Relaxed structures: Pnma TiB(101) on Pa-3 SrN2O6(100)

5 cells of TiB(101) on 2 of SrN2O6(100), with [10-1] along [010]; the film is strained by +0.9% and +0.9% in the plane and −0.2% along its normal. The learned potential PET-MAD placed the film on the substrate, for up to three pairs of terminations. DFT then relaxed up to 6 Å on each side of the interface, with the rest of the substrate held and the rest of the film rigid, and the same atoms of each slab alone.

The strained slab of Pnma TiB(101) alone (80 B and 80 Ti atoms), relaxed in r2SCAN+rVV10:
160
Lattice="7.684 0 0 0 15.3681 0 0 0 26.88" pbc="T T F"
Ti 3.108 2.302 6.702
Ti 3.108 5.375 6.702
Ti 3.108 8.45 6.702
Ti 3.108 11.522 6.702
Ti 3.108 14.597 6.702
Ti 0.748 0.765 7.104
Ti 0.748 3.839 7.104
Ti 0.748 6.912 7.104
Ti 0.748 9.986 7.104
Ti 0.748 13.06 7.104
Ti 5.272 0.765 7.95
Ti 5.272 3.839 7.95
Ti 5.272 6.913 7.95
Ti 5.272 9.986 7.95
Ti 5.272 13.06 7.95
B 7.083 2.302 8.231
B 7.083 5.376 8.231
B 7.083 8.449 8.231
B 7.083 11.523 8.231
B 7.083 14.597 8.231
B 2.927 0.765 8.411
B 2.927 3.839 8.411
B 2.927 6.913 8.411
B 2.927 9.986 8.411
B 2.927 13.06 8.411
B 3.763 2.302 8.913
B 3.763 5.376 8.913
B 3.763 8.449 8.913
B 3.763 11.523 8.913
B 3.763 14.597 8.913
B 7.324 0.765 9.143
B 7.324 3.839 9.143
B 7.324 6.913 9.143
B 7.324 9.986 9.143
B 7.324 13.06 9.143
Ti 1.426 2.302 9.384
Ti 1.426 5.376 9.384
Ti 1.426 8.449 9.384
Ti 1.426 11.523 9.384
Ti 1.426 14.596 9.384
Ti 5.919 2.302 10.277
Ti 5.919 5.376 10.277
Ti 5.919 8.45 10.277
Ti 5.919 11.523 10.277
Ti 5.919 14.597 10.277
Ti 3.502 0.765 10.685
Ti 3.502 3.839 10.685
Ti 3.502 6.913 10.685
Ti 3.502 9.986 10.685
Ti 3.502 13.06 10.685
Ti 0.335 0.765 11.571
Ti 0.335 3.838 11.571
Ti 0.335 6.912 11.571
Ti 0.335 9.985 11.571
Ti 0.335 13.059 11.571
B 2.125 2.302 11.83
B 2.125 5.375 11.83
B 2.125 8.449 11.83
B 2.125 11.522 11.83
B 2.125 14.596 11.83
B 5.672 0.766 12.044
B 5.672 3.84 12.044
B 5.672 6.913 12.044
B 5.672 9.987 12.044
B 5.672 13.06 12.044
B 6.512 2.302 12.551
B 6.512 5.375 12.551
B 6.512 8.449 12.551
B 6.512 11.522 12.551
B 6.512 14.596 12.551
B 2.38 0.765 12.772
B 2.38 3.838 12.772
B 2.38 6.912 12.772
B 2.38 9.986 12.772
B 2.38 13.059 12.772
Ti 4.164 2.305 13.026
Ti 4.164 5.379 13.026
Ti 4.164 8.452 13.026
Ti 4.164 11.526 13.026
Ti 4.164 14.599 13.026
Ti 1 2.294 13.918
Ti 1 5.368 13.918
Ti 1 8.442 13.918
Ti 1 11.515 13.918
Ti 1 14.589 13.918
Ti 6.251 0.77 14.32
Ti 6.251 3.843 14.32
Ti 6.251 6.917 14.32
Ti 6.251 9.991 14.32
Ti 6.251 13.064 14.32
Ti 3.087 0.76 15.216
Ti 3.087 3.833 15.216
Ti 3.087 6.907 15.216
Ti 3.087 9.981 15.216
Ti 3.087 13.054 15.216
B 4.896 2.302 15.473
B 4.896 5.375 15.473
B 4.896 8.449 15.473
B 4.896 11.523 15.473
B 4.896 14.596 15.473
B 0.724 0.762 15.66
B 0.724 3.836 15.66
B 0.724 6.91 15.66
B 0.724 9.983 15.66
B 0.724 13.057 15.66
B 1.562 2.299 16.159
B 1.562 5.372 16.159
B 1.562 8.446 16.159
B 1.562 11.52 16.159
B 1.562 14.593 16.159
B 5.15 0.764 16.419
B 5.15 3.838 16.419
B 5.15 6.912 16.419
B 5.15 9.985 16.419
B 5.15 13.059 16.419
Ti 6.917 2.3 16.685
Ti 6.917 5.374 16.685
Ti 6.917 8.447 16.685
Ti 6.917 11.521 16.685
Ti 6.917 14.594 16.685
Ti 3.762 2.299 17.511
Ti 3.762 5.372 17.511
Ti 3.762 8.446 17.511
Ti 3.762 11.52 17.511
Ti 3.762 14.593 17.511
Ti 1.4 0.762 17.874
Ti 1.4 3.836 17.874
Ti 1.4 6.909 17.874
Ti 1.4 9.983 17.874
Ti 1.4 13.057 17.874
Ti 5.887 0.764 18.99
Ti 5.887 3.838 18.99
Ti 5.887 6.911 18.99
Ti 5.887 9.985 18.99
Ti 5.887 13.059 18.99
B 7.672 2.301 19.172
B 7.672 5.375 19.172
B 7.672 8.448 19.172
B 7.672 11.522 19.172
B 7.672 14.595 19.172
B 3.603 0.763 19.434
B 3.603 3.837 19.434
B 3.603 6.911 19.434
B 3.603 9.984 19.434
B 3.603 13.058 19.434
B 4.312 2.3 19.653
B 4.312 5.374 19.653
B 4.312 8.447 19.653
B 4.312 11.521 19.653
B 4.312 14.594 19.653
B 0.402 0.764 19.878
B 0.402 3.838 19.878
B 0.402 6.911 19.878
B 0.402 9.985 19.878
B 0.402 13.059 19.878
Ti 1.997 2.3 20.187
Ti 1.997 5.373 20.187
Ti 1.997 8.447 20.187
Ti 1.997 11.52 20.187
Ti 1.997 14.594 20.187
